Relaxed structures: P43212 Y2Ge2O7(001) on P41212 SiO2(001)

1 cell of Y2Ge2O7(001) on 2 of SiO2(001), with [100] along [110]; the film is strained by +3.0% and +3.0% in the plane and −1.7% along its normal. The learned potential PET-MAD placed the film on the substrate, for up to three pairs of terminations. DFT then relaxed up to 6 Å on each side of the interface, with the rest of the substrate held and the rest of the film rigid, and the same atoms of each slab alone.

The interface (12 Ge, 86 O, 22 Si and 12 Y atoms), relaxed in r2SCAN+rVV10:
132
Lattice="4.9536 4.9536 0 -4.9536 4.9536 0 0 0 51.2" pbc="T T F"
O -0.788 1.311 6.724
O -0.788 6.264 6.724
Si 0.475 0.944 7.469
Si 0.475 5.897 7.469
O -3.851 4.433 7.636
O 1.103 4.433 7.636
O 1.343 1.916 8.405
O 1.343 6.87 8.405
Si -3.424 3.457 8.855
Si 1.529 3.457 8.855
O -1.89 3.669 9.292
O 3.064 3.669 9.292
O 0.587 3.775 10.134
O 0.587 8.728 10.134
Si -0.954 3.99 10.567
Si -0.954 8.944 10.567
O -1.163 5.53 11.005
O 3.791 5.529 11.005
O -1.302 3.046 11.825
O -1.302 7.999 11.825
Si -1.513 1.513 12.275
Si -1.513 6.466 12.275
O -3.046 6.256 12.725
O 1.908 6.256 12.725
O -0.569 1.174 13.539
O -0.569 6.128 13.539
Si 0.964 0.964 13.989
Si 0.964 5.918 13.989
O -3.779 4.385 14.439
O 1.174 4.385 14.439
O 1.302 1.908 15.253
O 1.303 6.862 15.253
Si -3.441 3.441 15.703
Si 1.513 3.441 15.703
O -1.908 3.651 16.152
O 3.046 3.651 16.152
O 0.569 3.779 16.966
O 0.569 8.733 16.966
Si -0.964 3.989 17.416
Si 3.989 3.989 17.416
O -1.174 5.523 17.866
O 3.779 5.523 17.866
O -1.302 3.046 18.68
O -1.302 7.999 18.68
Si -1.513 1.513 19.13
Si -1.513 6.466 19.13
O 1.91 6.168 19.548
O -3.042 6.199 19.569
O -0.579 1.22 20.401
O -0.544 6.207 20.408
Si 0.947 0.95 20.829
Si 0.985 5.914 20.848
O -3.922 4.353 21.275
O 1.035 4.389 21.374
O 1.544 6.871 22.041
O 1.344 1.871 22.078
Si -3.404 3.468 22.512
Si 1.411 3.393 22.596
O 2.936 3.693 23.012
O -1.999 4.063 23.02
O 0.502 8.42 23.775
O 0.422 3.557 23.855
Si 3.951 4.061 24.199
Si -1.032 4.114 24.35
O 4.097 5.681 24.279
O -0.82 5.497 25.092
O -1.777 3.046 25.37
O -1.228 8.376 25.625
Ge -1.261 1.417 25.826
Y 0.507 7.072 25.803
O 2.212 5.772 26.509
O 0.029 1.46 26.976
O -3.756 3.78 27.389
O -0.091 6.418 28.008
Y -2.149 5.109 28.419
O -0.314 3.787 28.504
Y 1.719 4.938 28.516
Ge -0.227 2.047 28.64
Ge 0.032 8.123 28.561
O 3.333 3.561 28.758
O 1.296 1.571 29.328
O 3.309 6.325 29.396
O 1.154 8.448 29.93
O -1.523 5.492 30.535
O 1.369 4.877 30.857
Y 2.048 2.267 31.392
Ge -0.295 4.623 31.429
O -0.289 2.87 31.484
O -1.115 8.592 31.558
Ge 0.638 8.662 31.612
Y 3.236 6.039 31.652
O -4.208 5.42 32.152
O 1.709 7.572 32.495
O -0.581 5.305 33.042
O 2.156 2.544 33.598
O 2.988 5.396 33.919
Y 0.572 1.083 34.435
Ge 3.169 3.69 34.471
O -0.032 8.647 34.526
O -0.8 2.872 34.6
Ge -0.871 4.625 34.654
Y 1.753 7.22 34.695
O -2.583 4.731 35.196
O 0.22 5.696 35.536
O 2.487 3.403 36.083
O 0.293 1.191 36.641
O 2.393 6.974 36.962
Ge -0.855 2.203 37.513
Y -3.202 4.558 37.477
O -0.858 3.956 37.566
O -0.037 8.142 37.644
Y 0.567 5.741 37.737
Ge -1.79 8.069 37.697
O -1.895 6.357 38.238
O 2.084 4.207 38.564
O -0.733 1.579 39.164
O -3.172 4.195 39.607
O 0.851 6.382 40.078
O -1.105 8.066 40.337
Y -1.84 5.841 40.462
Ge 0.651 8.114 40.477
Ge -0.369 2.354 40.722
Y 2.105 4.402 40.81
O -0.384 4.113 40.863
O 1.365 2.148 40.981
O 3.398 6.493 41.738
O 0.908 8.986 42.001
O 3.054 3.98 42.933
Ge -0.092 8.692 43.484
Y 2.856 6.043 43.74
O 0.777 7.229 43.979
O 4.7 5.189 44.474

The strained slab of P43212 Y2Ge2O7(001) alone (12 Ge, 42 O and 12 Y atoms), relaxed in r2SCAN+rVV10:
66
Lattice="4.9536 4.9536 0 -4.9536 4.9536 0 0 0 33.6" pbc="T T F"
O -1.554 1.838 6.98
O -0.071 8.905 7.439
Ge 4.011 5.395 7.892
Y 1.548 7.308 7.936
O 2.393 5.184 8.647
O 0.103 1.192 9.169
O -3.153 3.78 9.618
O 0.434 6.392 10.01
O -0.318 3.788 10.536
Y -1.806 5.498 10.527
Ge 0.453 8.082 10.609
O -1.273 8.23 10.627
Ge -0.211 2.028 10.679
Y 1.908 4.617 10.658
O 1.432 1.907 11.369
O 3.45 6.155 11.54
O 1.266 8.492 12.122
O -1.431 5.59 12.658
O 1.391 4.823 13.02
Y 2.047 2.267 13.537
O -0.29 2.869 13.629
Ge -0.296 4.623 13.574
O -1.116 8.592 13.703
Y 3.235 6.039 13.797
Ge 0.638 8.661 13.757
O -4.208 5.419 14.297
O 1.709 7.572 14.64
O -0.581 5.305 15.187
O 2.155 2.544 15.743
O 2.987 5.396 16.064
Y 0.571 1.083 16.58
Ge 3.168 3.69 16.616
O -0.801 2.872 16.745
O -0.033 8.647 16.671
Ge -0.871 4.625 16.799
Y 1.752 7.22 16.84
O -2.583 4.731 17.341
O 0.22 5.696 17.681
O 2.486 3.403 18.228
O 0.292 1.191 18.786
O 2.392 6.974 19.107
Y -3.203 4.558 19.622
Ge -0.856 2.203 19.658
O -0.859 3.955 19.711
Ge -1.791 8.069 19.842
O -0.037 8.141 19.789
Y 0.566 5.741 19.882
O -1.896 6.357 20.383
O 2.083 4.207 20.709
O -0.734 1.579 21.309
O -3.173 4.195 21.752
O 0.85 6.382 22.223
O -1.105 8.066 22.482
Y -1.841 5.841 22.607
Ge 0.65 8.114 22.622
Ge -0.369 2.353 22.867
O -0.385 4.113 23.008
Y 2.104 4.401 22.955
O 1.365 2.148 23.126
O 3.397 6.493 23.884
O 0.907 8.986 24.146
O 3.053 3.98 25.078
Ge -0.092 8.692 25.629
Y 2.855 6.043 25.885
O 0.777 7.229 26.124
O 4.699 5.189 26.62

The interface (12 Ge, 86 O, 22 Si and 12 Y atoms), relaxed in r2SCAN+rVV10:
132
Lattice="4.9536 4.9536 0 -4.9536 4.9536 0 0 0 51.84" pbc="T T F"
O -1.911 6.255 6.655
O 3.043 6.255 6.655
Si -3.047 5.896 7.581
Si 1.907 5.896 7.581
O -3.693 4.457 7.881
O 1.261 4.457 7.881
O 1.221 1.936 8.653
O 1.221 6.889 8.653
Si -3.45 3.454 9.128
Si 1.504 3.454 9.128
O -1.915 3.633 9.6
O 3.039 3.633 9.6
O 0.56 3.786 10.388
O 0.56 8.74 10.388
Si -0.968 3.989 10.856
Si 3.986 3.989 10.856
O -1.185 5.525 11.299
O 3.769 5.525 11.299
O -1.302 3.046 12.12
O -1.302 7.999 12.12
Si -1.513 1.513 12.57
Si -1.513 6.466 12.57
O -3.046 6.256 13.02
O 1.908 6.256 13.02
O -0.569 1.174 13.834
O -0.569 6.128 13.834
Si 0.964 0.964 14.284
Si 0.964 5.918 14.284
O -3.779 4.385 14.734
O 1.174 4.385 14.734
O 1.302 1.908 15.548
O 1.303 6.862 15.548
Si -3.441 3.441 15.998
Si 1.513 3.441 15.998
O -1.908 3.651 16.447
O 3.046 3.651 16.447
O 0.569 3.779 17.261
O 0.569 8.733 17.261
Si -0.964 3.989 17.711
Si 3.989 3.989 17.711
O -1.174 5.523 18.161
O 3.779 5.523 18.161
O -1.302 3.046 18.975
O -1.302 7.999 18.975
Si -1.513 1.513 19.425
Si -1.513 6.466 19.425
O 1.881 6.184 19.713
O -3.02 6.28 19.999
O -0.599 1.121 20.68
O -0.525 6.207 20.694
Si 1.027 5.944 21.053
Si 0.914 1.026 21.228
O 1.143 4.434 21.587
O -3.762 4.483 21.764
O 1.683 6.92 22.159
O 0.996 2.019 22.488
Si 1.328 3.539 22.917
Si 1.55 8.347 22.876
O 2.883 3.548 23.339
O -2.132 3.778 23.789
O 0.412 8.117 24.006
O 0.423 4.081 24.136
O -1.214 6.161 24.326
Si -1.137 7.76 24.412
Si -1.008 4.6 24.697
O 2.876 6.26 25.601
O -4.131 5.196 25.902
O -1.287 8.363 25.89
Y 1.748 8.094 26.042
O -1.328 4.282 26.234
Ge 4.087 5.205 26.202
O 3.885 5.055 27.955
O 1.625 7.972 28.186
O 0.75 5.188 28.792
Y -1.53 4.509 28.963
O -0.206 2.655 29.095
O -1.142 6.967 29.052
Ge 0.616 6.907 29.163
Ge -0.217 0.911 29.309
Y 2.13 3.537 29.287
O -3.468 5.662 29.773
O 3.637 4.905 30.31
O 1.355 7.261 30.719
O -1.321 4.423 31.209
O 1.487 3.567 31.556
Y -2.832 6.023 32.12
O -0.215 1.672 32.212
Ge -0.221 3.425 32.157
O -1.041 7.394 32.286
Ge 0.712 7.464 32.34
Y 3.31 4.841 32.38
O -4.134 4.222 32.88
O 1.783 6.374 33.222
O -0.507 4.107 33.77
O -2.724 6.3 34.326
O 3.062 4.198 34.647
Y -4.308 4.839 35.163
Ge -1.711 7.446 35.199
O -0.726 1.674 35.328
O 0.042 7.449 35.254
Ge -0.796 3.427 35.382
Y 1.827 6.022 35.423
O -2.508 3.533 35.924
O 0.294 4.498 36.264
O -2.393 7.159 36.811
O -4.587 4.947 37.368
O 2.467 5.776 37.69
Ge -0.781 1.005 38.241
Y -3.128 3.36 38.205
O -0.784 2.758 38.294
Ge -1.716 6.871 38.425
O 0.038 6.944 38.372
Y 0.641 4.543 38.465
O -1.821 5.159 38.966
O 2.158 3.009 39.291
O 4.295 5.335 39.892
O 1.856 7.951 40.335
O 0.925 5.184 40.806
O -1.03 6.868 41.065
Y -1.766 4.643 41.19
Ge 0.725 6.917 41.205
Ge -0.294 1.156 41.45
Y 2.179 3.204 41.538
O -0.31 2.915 41.591
O -3.514 5.904 41.709
O 3.472 5.295 42.466
O 0.982 7.788 42.729
O -1.825 7.736 43.661
Ge -0.018 7.494 44.212
Y 2.93 4.845 44.468
O 0.852 6.031 44.707
O -0.18 8.945 45.202
